Relaxed surfaces of Na2Au3Bi5 (Cmc21)

Miller indices refer to the conventional cell with roughly a = 4.7 Å, b = 29.8 Å, c = 7.9 Å. A slab's termination, or an adsorbate's site, needn't be the most stable one. Unless it was free, the lattice is the bulk crystal's, which may come from another functional.

A (010) slab with Au4Bi4Na4 beyond the crystal's formula (16 Au, 24 Bi and 12 Na atoms), relaxed in r2SCAN+rVV10:
52
Lattice="7.7713 0 0 0 9.1813 0 0 0 32.1711" pbc="T T F"
Na 5.278 0 7.398
Bi 1.859 0 7.531
Na 1.366 4.591 7.505
Bi 4.807 4.591 7.646
Au 3.324 2.276 8.301
Au 3.324 6.905 8.301
Au 7.681 0 9.579
Au 6.686 4.591 9.766
Bi 5.569 1.92 10.098
Bi 1.072 2.608 10.127
Bi 1.072 6.573 10.127
Bi 5.569 7.261 10.098
Na 2.845 0 11.043
Na 3.628 4.591 10.963
Bi 7.403 4.591 12.746
Bi 7.293 0 12.75
Au 1.586 2.298 12.943
Au 1.586 6.884 12.943
Bi 4.626 2.232 13.183
Bi 4.626 6.949 13.183
Bi 2.295 0 14.692
Bi 2.311 4.591 14.651
Au 5.268 4.591 14.805
Au 5.254 0 14.906
Na 7.533 2.292 15.443
Na 7.533 6.89 15.443
Na 3.647 2.299 16.728
Na 3.647 6.882 16.728
Au 1.369 4.591 17.265
Au 1.382 0 17.366
Bi 6.197 0 17.52
Bi 6.181 4.591 17.479
Bi 0.741 2.358 18.988
Bi 0.741 6.823 18.988
Au 5.471 2.293 19.228
Au 5.471 6.888 19.228
Bi 3.518 0 19.425
Bi 3.407 4.591 19.421
Na 6.73 4.591 21.128
Na 7.514 0 21.208
Bi 4.958 1.983 22.044
Bi 4.958 7.199 22.044
Bi 1.684 2.671 22.073
Bi 1.684 6.511 22.073
Au 2.801 0 22.405
Au 3.795 4.591 22.592
Au 7.209 2.314 23.87
Au 7.209 6.867 23.87
Bi 0.922 0 24.525
Bi 5.744 4.591 24.64
Na 5.252 0 24.666
Na 1.393 4.591 24.773

A (010) slab with Au2Na2 beyond the crystal's formula (20 Au, 30 Bi and 14 Na atoms), relaxed in r2SCAN+rVV10:
64
Lattice="7.7713 0 0 0 9.1813 0 0 0 36.3821" pbc="T T F"
Bi 7.53 4.773 7.452
Bi 7.524 8.997 7.454
Na 5.046 2.296 7.855
Au 1.029 2.293 7.962
Bi 4.523 6.887 7.953
Au 1.591 6.887 8.124
Bi 2.573 0.18 9.294
Bi 2.578 4.409 9.287
Au 5.582 4.761 9.557
Au 5.576 9.013 9.561
Na 7.528 2.295 10.44
Na 7.668 6.887 10.39
Na 3.762 6.887 11.36
Na 3.846 2.292 11.529
Au 1.571 0.003 11.923
Au 1.587 4.583 11.918
Bi 6.223 4.606 12.312
Bi 6.222 9.168 12.314
Bi 1.045 2.296 13.611
Bi 1.075 6.881 13.608
Au 5.676 2.295 14.048
Au 5.556 6.888 14.006
Bi 3.527 4.599 14.275
Bi 3.508 9.173 14.289
Na 7.139 4.611 15.584
Na 7.14 9.161 15.583
Bi 1.488 2.298 16.917
Bi 5.027 2.296 16.855
Bi 1.479 6.884 16.926
Bi 5.022 6.886 16.871
Au 3.237 4.594 17.329
Au 3.239 9.18 17.362
Au 7.124 2.297 19.02
Au 7.123 6.883 19.053
Bi 1.136 4.59 19.511
Bi 5.365 4.592 19.456
Bi 1.141 9.18 19.527
Bi 5.374 9.179 19.465
Na 3.255 2.316 20.799
Na 3.253 6.866 20.798
Bi 7.394 2.303 22.093
Bi 7.413 6.878 22.107
Au 1.79 0.001 22.334
Au 1.67 4.589 22.376
Bi 4.961 4.595 22.774
Bi 4.931 9.18 22.771
Bi 2.336 2.309 24.068
Bi 2.337 6.871 24.071
Au 5.457 2.292 24.459
Au 5.473 6.893 24.464
Na 7.731 0.003 24.853
Na 7.648 4.589 25.023
Na 3.642 0 25.942
Na 3.782 4.59 25.992
Au 1.69 2.463 26.821
Au 1.697 6.715 26.825
Bi 6.459 2.115 27.088
Bi 6.463 7.068 27.095
Au 5.476 4.59 28.258
Au 4.914 0.002 28.42
Bi 0.637 4.589 28.429
Na 1.16 0 28.527
Bi 3.638 2.48 28.928
Bi 3.644 6.703 28.93

A (010) slab with Au2Na2 beyond the crystal's formula (20 Au, 30 Bi and 14 Na atoms), relaxed in r2SCAN+rVV10:
64
Lattice="4.5907 0 0 0 15.5427 0 0 0 36.3821" pbc="T T F"
Bi 0 7.559 7.392
Bi 0 15.292 7.506
Na 2.295 4.714 7.676
Au 2.295 9.186 7.975
Au 2.295 1.363 8.135
Bi 2.295 12.269 8.1
Bi 0 2.652 9.242
Au 0 5.647 9.44
Bi 0 10.289 9.422
Au 0 13.284 9.57
Na 2.295 7.645 10.38
Na 2.295 15.233 10.369
Na 2.295 3.787 11.401
Na 2.295 11.575 11.536
Au 0 1.564 11.834
Au 0 9.343 12.104
Bi 0 6.209 12.236
Bi 0 14.015 12.347
Bi 2.295 1.1 13.533
Bi 2.295 8.741 13.71
Au 2.295 5.723 14.014
Au 2.295 13.296 14.021
Bi 0 3.528 14.156
Bi 0 11.352 14.39
Na 0 14.923 15.517
Na 0 7.136 15.691
Bi 2.295 1.43 16.849
Bi 2.295 4.967 16.789
Bi 2.295 12.855 16.929
Bi 2.295 9.352 16.99
Au 0 3.188 17.181
Au 0 11.083 17.522
Au 2.295 7.039 18.952
Au 2.295 15.027 19.108
Bi 0 5.27 19.387
Bi 0 1.271 19.51
Bi 0 8.804 19.527
Bi 0 13.297 19.534
Na 2.295 10.997 20.615
Na 2.295 3.317 20.917
Bi 2.295 7.41 22.101
Bi 2.295 15.273 22.122
Au 0 9.568 22.307
Au 0 1.674 22.431
Bi 0 12.546 22.718
Bi 0 5.033 22.787
Bi 2.295 2.42 24.078
Bi 2.295 10.058 24.122
Au 2.295 13.209 24.301
Au 2.295 5.484 24.496
Na 0 7.664 24.941
Na 0 15.475 24.886
Na 0 3.615 26.01
Na 0 11.508 26.023
Au 2.295 1.646 26.838
Au 2.295 9.529 26.933
Bi 2.295 14.183 26.976
Bi 2.295 6.547 27.106
Au 0 5.278 28.241
Bi 0 0.638 28.3
Au 0 13.082 28.41
Na 0 8.59 28.699
Bi 2.295 3.668 28.889
Bi 2.295 11.446 28.981

A (010) slab with Au2Bi2Na2 beyond the crystal's formula (20 Au, 32 Bi and 14 Na atoms), relaxed in r2SCAN+rVV10:
66
Lattice="7.7713 0 0 0 9.1813 0 0 0 39.1641" pbc="T T F"
Na 2.807 9.18 7.511
Bi 7.553 4.59 8.792
Bi 7.433 9.179 8.875
Au 1.427 2.258 9.258
Au 1.429 6.921 9.258
Bi 4.56 2.254 9.464
Bi 4.559 6.924 9.465
Bi 2.509 4.588 10.643
Bi 2.489 0 10.818
Au 5.612 4.589 10.895
Au 5.501 9.179 11.052
Na 7.561 2.291 11.668
Na 7.564 6.888 11.668
Na 3.879 2.314 12.868
Na 3.876 6.865 12.868
Au 1.606 4.59 13.293
Au 1.588 9.18 13.483
Bi 6.282 4.591 13.679
Bi 6.314 9.179 13.742
Bi 1.083 2.352 15.011
Bi 1.084 6.827 15.012
Au 5.685 2.303 15.428
Au 5.68 6.876 15.429
Bi 3.589 4.59 15.66
Bi 3.601 9.18 15.677
Na 7.156 4.591 17.028
Na 7.204 9.179 16.997
Bi 1.508 2.296 18.324
Bi 5.044 2.292 18.253
Bi 1.506 6.884 18.336
Bi 5.042 6.888 18.254
Au 3.249 -0.001 18.731
Au 3.253 4.59 18.722
Au 7.135 2.296 20.433
Au 7.139 6.887 20.442
Bi 5.391 4.592 20.828
Bi 5.394 9.18 20.84
Bi 1.159 0.003 20.911
Bi 1.156 4.588 20.91
Na 3.271 6.886 22.136
Na 3.318 2.297 22.167
Bi 7.487 2.296 23.487
Bi 7.474 6.887 23.504
Au 1.795 4.601 23.735
Au 1.799 9.173 23.736
Bi 4.97 4.65 24.152
Bi 4.968 9.124 24.153
Bi 2.429 2.298 25.422
Bi 2.397 6.885 25.485
Au 5.473 2.297 25.681
Au 5.492 6.886 25.871
Na 7.762 4.611 26.296
Na 7.764 9.162 26.296
Na 3.676 0.004 27.496
Na 3.678 4.588 27.496
Au 1.615 2.297 28.112
Bi 6.374 2.295 28.346
Au 1.726 6.887 28.269
Bi 6.395 6.889 28.521
Bi 0.675 0.041 29.7
Bi 0.673 4.553 29.699
Au 5.312 0.038 29.907
Au 5.314 4.556 29.906
Bi 3.547 2.297 30.289
Bi 3.667 6.886 30.372
Na 6.693 2.297 31.653

A (010) slab with AuBi beyond the crystal's formula (16 Au, 26 Bi and 10 Na atoms), relaxed in r2SCAN+rVV10:
52
Lattice="7.7713 0 0 0 9.1813 0 0 0 32.1711" pbc="T T F"
Na 1.425 0 7.441
Bi 1.787 4.591 7.449
Bi 5.143 4.591 7.52
Bi 4.824 0 7.685
Au 3.359 2.385 8.284
Au 3.359 6.796 8.284
Au 7.588 4.591 9.578
Au 6.823 0 9.706
Bi 1.102 2.053 10.001
Bi 1.102 7.128 10.001
Bi 5.537 2.577 10.147
Bi 5.537 6.605 10.147
Na 3.5 0 11.081
Na 2.875 4.591 11.065
Bi 7.271 0 12.703
Bi 7.198 4.591 12.697
Au 1.583 2.262 12.84
Au 1.583 6.919 12.84
Bi 4.711 2.331 13.336
Bi 4.711 6.85 13.336
Bi 2.34 0 14.522
Bi 2.293 4.591 14.51
Au 5.311 0 14.995
Au 5.278 4.591 15.041
Na 7.579 2.291 15.437
Na 7.579 6.89 15.437
Na 3.693 2.299 16.734
Na 3.693 6.882 16.734
Au 1.392 0 17.13
Au 1.425 4.591 17.176
Bi 6.226 4.591 17.649
Bi 6.179 0 17.661
Bi 0.826 2.26 18.836
Bi 0.826 6.922 18.836
Au 5.469 2.328 19.331
Au 5.469 6.853 19.331
Bi 3.312 0 19.474
Bi 3.385 4.591 19.468
Na 6.761 0 21.106
Na 7.386 4.591 21.09
Bi 1.651 2.014 22.024
Bi 1.651 7.167 22.024
Bi 4.987 2.538 22.171
Bi 4.987 6.644 22.171
Au 2.937 4.591 22.465
Au 3.703 0 22.593
Au 7.245 2.205 23.887
Au 7.245 6.976 23.887
Bi 0.938 4.591 24.486
Bi 1.258 0 24.651
Bi 5.673 0 24.722
Na 5.311 4.591 24.73

A (010) slab with AuBi beyond the crystal's formula (10 Au, 16 Bi and 6 Na atoms), relaxed in r2SCAN+rVV10:
32
Lattice="4.5907 0 0 0 7.7713 0 0 0 36.3821" pbc="T T F"
Bi 0 7.489 7.436
Au 2.295 1.381 7.959
Bi 2.295 4.632 8.082
Bi 0 2.534 9.29
Au 0 5.579 9.586
Na 2.295 7.557 10.32
Na 2.295 3.885 11.441
Au 0 1.61 11.94
Bi 0 6.285 12.353
Bi 2.295 1.095 13.587
Au 2.295 5.629 14.048
Bi 0 3.551 14.258
Na 0 7.134 15.617
Bi 2.295 1.456 16.929
Bi 2.295 4.994 16.874
Au 0 3.205 17.331
Au 2.295 7.09 19.051
Bi 0 1.108 19.508
Bi 0 5.341 19.453
Na 2.295 3.248 20.765
Bi 2.295 7.436 22.124
Au 0 1.743 22.334
Bi 0 4.98 22.795
Bi 2.295 2.399 24.029
Au 2.295 5.496 24.442
Na 0 0 24.941
Na 0 3.671 26.062
Au 2.295 1.693 26.796
Bi 2.295 6.42 27.092
Bi 0 0.747 28.3
Au 0 5.267 28.423
Bi 2.295 3.603 28.946

A (172) slab (30 Au, 50 Bi and 20 Na atoms), relaxed in r2SCAN+rVV10 with the first 40 atoms held:
100
Lattice="12.0288 0 0 0.2352 18.0064 0 0 0 26.6664" pbc="T T F"
Na 5.964 0.531 11.124
Au 2.735 1.105 11.209
Au 10.62 3.572 11.305
Na 0.55 11.809 11.253
Bi 7.532 3.813 11.358
Bi 9.318 1.042 11.986
Na 1.308 5.092 11.958
Bi 6.774 12.803 12.257
Bi 3.418 13.552 12.281
Au 5.481 15.562 12.334
Bi 10.208 6.173 12.546
Au 9.861 12.934 12.465
Au 3.042 8.738 12.69
Bi 12.064 14.851 12.654
Bi 4.425 6.067 12.804
Na 8.71 15.834 12.847
Au 7.305 6.478 12.91
Bi 5.946 9.183 12.855
Bi 0.162 8.976 13.041
Bi 0.672 1.829 13.085
Na 2.695 16.828 13.548
Au 11.495 17.402 13.632
Au 7.116 1.863 13.728
Na 9.074 10.1 13.676
Bi 4.028 2.103 13.782
Na 9.833 3.382 14.381
Bi 6.049 17.339 14.41
Bi 3.27 11.093 14.68
Bi 11.943 11.842 14.704
Au 1.977 13.852 14.758
Au 6.357 11.224 14.889
Bi 6.705 4.463 14.969
Au 11.567 7.028 15.113
Bi 8.56 13.141 15.077
Bi 0.921 4.357 15.227
Au 3.801 4.768 15.334
Bi 2.442 7.474 15.278
Na 5.206 14.124 15.27
Bi 9.197 0.119 15.508
Bi 8.687 7.266 15.465
Bi 10.315 16.933 7.336
Bi 7.008 0.21 7.359
Bi 2.246 16.278 7.497
Bi 0.835 12.94 7.688
Bi 4.972 10.305 7.761
Au 0.302 0.512 7.958
Na 3.52 1.363 8.009
Bi 11.512 9.66 8.016
Au 5.045 16.686 8.046
Bi 7.753 5.01 8.356
Au 10.307 12.165 8.421
Bi 7.323 12.37 8.438
Na 4.039 13.521 8.389
Na 9.647 2.167 8.517
Au 2.087 10.544 8.53
Au 6.416 2.446 8.869
Na 4.852 7.023 8.863
Bi 10.813 5.437 9.125
Au 2.27 5.302 9.301
Bi 0.825 2.775 9.519
Bi 10.198 14.775 9.586
Au 8.826 17.6 9.724
Bi 6.92 15.33 9.801
Bi 1.755 7.974 10.046
Au 1.286 14.568 9.956
Au 6.553 10.139 10.153
Bi 7.942 7.537 10.256
Au 10.881 8.184 10.446
Bi 3.399 16.494 10.409
Bi 4.269 3.512 10.471
Bi 9.327 10.74 10.628
Na 12.138 17.469 10.568
Bi 3.81 10.752 10.798
Na 11.063 14.989 15.737
Au 7.811 15.68 16.058
Au 3.664 0.084 16.169
Bi 0.661 0.23 16.243
Na 5.511 7.99 16.547
Au 8.821 4.81 16.842
Bi 11.84 9.483 16.931
Bi 2.669 15.544 16.898
Na 6.35 1.687 16.996
Bi 8.182 10.178 16.977
Au 10.337 12.083 17.243
Au 2.612 9.622 17.257
Bi 3.117 2.68 17.386
Bi 4.968 11.202 17.535
Au 0.244 2.841 17.576
Bi 11.36 5.605 17.719
Bi 9.557 2.341 17.839
Na 1.559 12.507 17.764
Bi 5.353 4.801 17.853
Au 12.195 16.089 18.042
Bi 5.829 16.521 17.985
Au 4.825 13.909 18.059
Na 2.548 6.601 18.408
Na 7.741 13.469 18.401
Bi 9.36 16.586 18.446
Bi 10.878 13.944 19.229
Na 11.791 0.625 19.519

A (010) slab (6 Au, 10 Bi and 4 Na atoms), relaxed in r2SCAN+rVV10 with the first 7 atoms held:
20
Lattice="4.5907 0 0 0 7.7713 0 0 0 28.311" pbc="T T F"
Na 2.295 7.694 11.617
Na 2.295 3.808 12.834
Au 0 1.522 13.351
Bi 0 6.287 13.748
Bi 2.295 1.041 15.024
Au 2.295 5.59 15.423
Bi 0 3.523 15.65
Na 0 2.923 7.522
Bi 0 7.506 8.814
Au 2.295 1.492 9.11
Bi 2.295 4.626 9.454
Bi 0 2.486 10.722
Au 0 5.558 11.019
Na 0 7.136 17.109
Bi 2.295 4.976 18.238
Bi 2.295 1.557 18.391
Au 0 3.296 18.803
Au 2.295 7.1 20.216
Bi 0 1.031 20.85
Bi 0 5.461 20.895

A (151) slab (24 Au, 40 Bi and 16 Na atoms), relaxed in r2SCAN+rVV10 with the first 32 atoms held:
80
Lattice="9.026 0 0 -3.1888 17.7234 0 0 0 27.5596" pbc="T T F"
Na 5.246 9.702 11.43
Bi -0.795 11.271 11.398
Au 2.792 7.68 11.538
Au 6.39 13.634 11.674
Bi -0.156 7.353 12.432
Bi 5.57 1.361 12.482
Bi 2.225 4.99 12.539
Na 7.948 3.832 12.623
Bi 5.566 6.436 12.676
Bi 3.718 13.357 12.799
Bi 2.244 10.218 12.853
Au 0.614 16.789 12.895
Bi -2.334 16.085 13.536
Na 2.268 1.721 13.586
Au 4.813 3.809 13.587
Au 8.158 0.838 13.972
Au -0.458 10.003 13.997
Bi 6.757 12.408 14.324
Na 0.733 13.921 14.264
Bi 3.387 16.207 14.477
Na 2.911 7.498 14.712
Bi 5.897 9.067 14.679
Au 0.457 5.476 14.819
Au 4.055 11.431 14.956
Bi 6.535 5.149 15.714
Bi -0.11 2.787 15.82
Bi 0.046 16.88 15.763
Na 5.613 1.629 15.904
Bi 3.231 4.232 15.957
Bi -0.091 8.015 16.134
Bi 1.384 11.154 16.08
Au -1.721 14.586 16.176
Bi 2.13 17.291 7.519
Na 8.424 0.443 7.637
Bi 1.696 2.815 7.808
Na -1.582 12.112 8.048
Au 3.215 5.038 8.112
Bi 1.36 13.692 8.16
Au 3.776 15.127 8.227
Au 5.148 9.971 8.634
Au -0.051 16.08 8.746
Bi 7.844 3.707 9.164
Bi 4.538 7.188 9.17
Bi -1.185 8.952 9.189
Na 0.986 6.256 9.363
Bi 2.203 9.624 9.387
Bi 4.533 12.628 9.511
Au 6.148 1.312 9.604
Bi -2.807 15.67 9.554
Bi 3.072 0.951 10.017
Au 7.131 6.29 10.233
Na 4.663 3.926 10.381
Au 1.215 3.218 10.67
Au 1.863 12.286 10.693
Na 2.922 16.221 10.808
Bi 8.808 0.744 11.129
Bi 0.079 14.577 11.197
Bi 4.429 13.961 16.543
Na 5.691 17.252 16.678
Au 2.277 1.527 16.976
Au 6.33 7.703 17.276
Au 2.535 16.338 17.328
Bi 4.433 10.046 17.58
Bi 0.958 13.904 17.809
Bi 3.714 6.768 17.998
Au 7.173 3.306 18.135
Au 1.813 9.034 18.123
Na 0.605 5.357 18.235
Na -1.489 11.303 18.356
Bi 4.165 2.958 18.751
Bi -2.32 14.479 19.021
Bi 6.424 0.656 19.092
Au 4.626 12.552 19.149
Na -0.037 17.221 19.096
Bi 0.638 2.101 19.266
Bi -0.691 8.297 19.391
Bi 6.47 5.738 19.453
Au -3.074 17.096 19.498
Bi 2.086 11.602 19.668
Na 3.509 15.14 19.975

A (133) slab (30 Au, 50 Bi and 20 Na atoms), relaxed in r2SCAN+rVV10 with the first 39 atoms held:
100
Lattice="15.8134 0 0 5.9971 15.0973 0 0 0 25.7217" pbc="T T F"
Bi 19.633 11.578 10.89
Bi 13.085 1.521 11.047
Bi 4.698 6.172 11.244
Au 2.747 1.053 11.311
Bi 7.728 3.408 11.325
Na 9.568 10.033 11.402
Bi 9.176 13.397 11.464
Au 6.835 11.649 11.596
Au 7.556 6.471 11.716
Bi 12.605 8.622 11.807
Au 10.743 3.036 11.93
Au 14.652 13.703 11.905
Na 5.869 0.355 12.035
Bi 10.431 5.928 12.026
Au 15.462 8.147 12.101
Bi 12.416 11.914 12.221
Bi 16.325 2.525 12.376
Na 13.477 4.574 12.461
Bi 18.337 8.499 12.618
Na 17.774 14.014 12.862
Bi 15.635 11.072 13.088
Bi 9.087 1.015 13.246
Bi 16.514 5.666 13.443
Au 14.562 0.547 13.509
Bi 3.73 2.902 13.524
Na 5.57 9.527 13.601
Bi 5.178 12.892 13.662
Au 18.65 11.143 13.794
Au 3.558 5.965 13.914
Bi 8.607 8.116 14.006
Au 6.745 2.53 14.129
Au 10.654 13.197 14.104
Bi 6.433 5.423 14.225
Na 7.868 14.947 14.234
Au 11.464 7.641 14.3
Bi 8.418 11.408 14.42
Bi 12.327 2.019 14.575
Na 9.479 4.069 14.66
Bi 14.339 7.993 14.816
Na 5.879 6.293 7.47
Bi 4.862 9.656 7.527
Bi 18.538 7.292 7.558
Bi 20.609 13.117 7.795
Na 14.064 1.404 7.925
Bi 10.348 9.61 7.97
Au 7.611 9.174 8.104
Bi 8.587 3.399 8.167
Au 6.848 15.025 8.204
Au 3.474 4.852 8.603
Na 10.049 14.955 8.593
Bi 7.681 12.125 8.762
Na 13.415 10.198 8.851
Bi 1.44 2.535 8.985
Bi 8.669 6.521 9
Au 6.978 1.234 9.261
Bi 11.486 4.139 9.343
Bi 13.31 13.595 9.278
Au 11.313 7.445 9.537
Au 10.878 11.937 9.498
Bi 16.567 9.029 9.557
Bi 14.152 6.549 9.698
Au 18.767 14.156 9.687
Na 9.997 0.715 9.782
Au 14.723 3.698 9.903
Au 3.643 8.755 9.958
Bi 16.415 12.448 9.956
Bi 4.731 2.846 10.113
Na 17.139 5.685 10.286
Bi 6.437 8.946 10.636
Na 5.949 14.562 10.867
Na 13.848 13.451 14.885
Bi 11.745 10.559 15.142
Bi 5.073 0.518 15.423
Au 16.525 15.011 15.585
Bi 15.533 2.504 15.697
Bi 12.724 5.272 15.822
Au 14.576 10.679 15.944
Bi 16.986 12.252 15.952
Au 2.622 2.087 16.054
Bi 4.189 8.022 16.086
Au 15.537 5.597 16.182
Au 6.636 12.985 16.305
Bi 2.477 5.094 16.452
Bi 19.975 11.227 16.454
Na 19.664 14.661 16.521
Au 6.91 7.914 16.573
Bi 8.309 1.361 16.717
Na 16.943 8.697 16.7
Bi 9.707 7.51 16.97
Au 10.323 4.651 17.264
Bi 7.554 5.179 17.264
Na 9.672 13.318 17.275
Na 5.137 3.057 17.362
Au 12.753 14.195 17.412
Bi 7.58 10.507 17.529
Bi 0.962 0.347 17.574
Bi 11.306 2.067 17.579
Au 10.344 10.444 17.664
Na 12.862 8.239 17.759
Bi 12.904 11.539 18.089

A (171) slab (24 Au, 40 Bi and 16 Na atoms), relaxed in r2SCAN+rVV10 with the first 33 atoms held:
80
Lattice="9.026 0 0 -0.854 20.1954 0 0 0 26.0342" pbc="T T F"
Au 0.709 1.032 11.383
Au 1.781 7.907 11.398
Bi 3.549 10.238 11.364
Au 0.77 16.627 11.459
Na 3.224 18.639 11.682
Bi 7.86 7.108 11.917
Na 5.927 12.654 11.905
Bi 6.21 20.193 11.904
Bi 0.203 13.81 12.01
Bi 7.924 3.352 12.097
Na 1.9 4.854 12.283
Bi 6.849 16.159 12.289
Bi 3.544 15.214 12.38
Na 0.246 10.414 12.512
Au 5.222 2.284 12.561
Au 6.137 9.48 12.75
Bi 4.555 7.075 12.865
Au 2.791 12.474 12.852
Bi 0.222 18.918 13.169
Bi 2.551 1.828 13.626
Bi 1.214 7.53 14.244
Au 8.472 5.199 14.278
Au 7.461 13.919 14.339
Au 6.546 18.52 14.263
Na 0.889 15.932 14.561
Bi 5.525 4.4 14.796
Na 3.592 9.946 14.784
Bi 3.875 17.485 14.784
Bi 6.894 11.103 14.89
Bi 5.589 0.644 14.976
Na 8.591 2.146 15.163
Bi 4.514 13.451 15.168
Bi 1.209 12.507 15.26
Bi 5.477 4.678 7.688
Bi 7.194 7.249 7.901
Bi 6.109 13.077 8.382
Na 6.376 1.392 8.579
Au 4.243 11.051 8.771
Na 4.037 7.731 8.884
Au 2.931 4.266 9.034
Bi 1.441 10.126 9.036
Bi 0.463 2.918 9.119
Bi 1.079 6.435 9.05
Na 8.261 15.382 9.064
Au 3.286 19.2 9.052
Bi 2.614 16.417 9.15
Bi 5.906 18.108 9.455
Bi 0.378 18.835 9.641
Au 7.596 5.04 9.712
Na 2.609 13.239 9.673
Au 8.426 12.117 9.777
Bi 6.716 9.782 9.853
Au 5.261 15.227 9.965
Bi 3.445 1.522 10.212
Bi 5.011 4.643 10.945
Na 6.853 7.736 15.251
Au 2.08 19.818 15.493
Bi 2.137 4.419 15.606
Au 3.756 6.871 15.754
Au 0.313 9.738 15.812
Bi 6.838 16.132 16.035
Bi -0.627 19.222 16.527
Au 4.946 11.077 17.039
Au 4.155 15.676 17.04
Au 6.095 2.531 17.105
Bi 7.96 4.719 17.169
Au 0.194 16.582 17.466
Au 1.237 2.682 17.618
Na 7.397 13.337 17.595
Na 1.064 7.466 17.656
Bi 3.663 1.277 17.831
Bi 2.586 18.033 17.796
Bi 2.192 10.852 17.863
Bi 1.849 14.368 17.883
Bi 4.364 8.399 17.977
Bi 7.483 9.944 18.05
Na 4.58 4.929 18.095
Au 7.008 7.16 18.064
Na 5.793 18.226 18.415
Bi 8.114 1.167 18.515

A (170) slab (24 Au, 40 Bi and 16 Na atoms), relaxed in r2SCAN+rVV10 with the first 30 atoms held:
80
Lattice="7.7713 0 0 0 21.7861 0 0 0 26.9391" pbc="T T F"
Bi 3.523 7.391 11.345
Bi 4.926 19.896 11.405
Na 3.199 16.841 11.468
Bi 4.954 10.849 11.722
Bi 1.425 10.891 11.768
Bi 1.068 14.323 12.117
Bi 5.311 14.281 12.071
Bi 1.041 5.276 12.433
Na 7.084 8.331 12.371
Bi 7.409 17.781 12.494
Au 1.522 2.453 12.75
Au 5.59 5.545 12.727
Bi 6.287 2.721 13.042
Na 7.694 21.375 13.021
Au 7.057 12.32 13.329
Au 3.171 9.466 13.611
Na 3.808 0.411 13.918
Bi 2.402 19.065 13.897
Au 1.704 16.241 14.212
Au 5.408 19.333 14.189
Bi 3.523 4.006 14.445
Bi 4.926 16.51 14.506
Na 3.199 13.456 14.569
Bi 4.954 7.463 14.822
Bi 1.425 7.505 14.868
Bi 1.068 10.937 15.217
Bi 5.311 10.895 15.171
Bi 1.041 1.89 15.534
Na 7.084 4.945 15.471
Bi 7.409 14.395 15.594
Bi 2.237 4.169 7.477
Na 3.724 7.238 7.826
Bi 4.811 1.735 8.181
Na 3.229 20.499 8.235
Au 4.907 4.497 8.339
Na 7.016 11.376 8.304
Au 1.97 1.611 8.526
Bi 3.598 10.648 8.504
Au 3.277 16.148 8.645
Bi 5.203 14.118 8.816
Bi 1.265 14.227 8.757
Bi 1.082 17.857 8.915
Bi 5.434 17.847 9.034
Bi 0.967 8.778 9.322
Bi 7.736 21.428 9.421
Au 5.625 8.979 9.544
Au 1.537 5.847 9.588
Na 7.56 3.163 9.786
Bi 6.331 6.247 9.925
Au 7.126 15.858 10.261
Au 3.158 12.828 10.476
Na 3.642 3.762 10.846
Au 5.542 1.009 10.863
Bi 2.556 0.536 11.057
Au 1.689 19.546 11.102
Au 5.575 2.24 15.837
Bi 6.442 21.251 15.882
Na 7.528 18.024 16.093
Au 1.656 20.777 16.076
Au 7.044 8.958 16.463
Au 3.241 5.928 16.678
Bi 2.445 15.539 17.014
Na 3.674 18.624 17.153
Au 1.74 12.807 17.395
Au 5.422 15.939 17.351
Bi 3.85 0.359 17.518
Bi 4.853 13.008 17.617
Bi 1.548 3.939 17.905
Bi 4.968 3.929 18.024
Bi 1.317 7.668 18.123
Bi 5.15 7.559 18.182
Au 7.163 5.638 18.295
Bi 7.484 11.138 18.435
Au 5.856 20.175 18.413
Na 3.13 10.41 18.635
Au 1.021 17.289 18.6
Na 7.115 1.287 18.704
Bi 0.925 20.052 18.758
Na 7.61 14.548 19.113
Bi 6.123 17.617 19.462

A (021) slab (12 Au, 20 Bi and 8 Na atoms), relaxed in r2SCAN+rVV10 with the first 16 atoms held:
40
Lattice="4.5907 0 0 -2.2953 16.6394 0 0 0 28.9438" pbc="T T F"
Bi 0 14.6 11.834
Au 2.295 12.794 11.999
Na 0 0.501 12.082
Au 0 3.623 12.449
Bi 2.295 9.985 12.763
Na 2.295 5.752 13.014
Bi 2.295 2.468 13.847
Na 0 12.06 14.076
Bi 0 7.874 14.282
Au 0 16.355 14.306
Bi 2.295 14.65 14.662
Bi 0 4.776 15.483
Au 2.295 9.041 15.64
Na 0 1.241 16.086
Bi 2.295 11.911 16.544
Au 2.295 3.521 16.691
Bi -0.001 4.063 7.611
Bi 0 1.084 8.541
Au 2.295 5.214 8.828
Na 2.295 14.454 9.338
Bi 2.295 8.113 9.633
Au 0 16.611 9.85
Bi -0.001 5.817 10.507
Bi 2.294 2.823 10.598
Bi 0 11.531 10.596
Au 0 8.648 11.398
Bi 0.005 15.134 17.071
Bi 2.296 6.539 17.506
Bi 0 9.467 17.46
Au 0 12.393 18.281
Bi 2.293 1.423 18.573
Na 0 4.244 18.871
Au 2.293 16.126 19.009
Au 0.001 7.254 19.328
Bi 2.295 13.351 19.739
Na 2.295 9.537 19.922
Au 2.295 3.458 20.725
Bi 2.296 6.24 20.731
Na -0.002 15.627 20.954
Bi -0.001 1.739 21.073
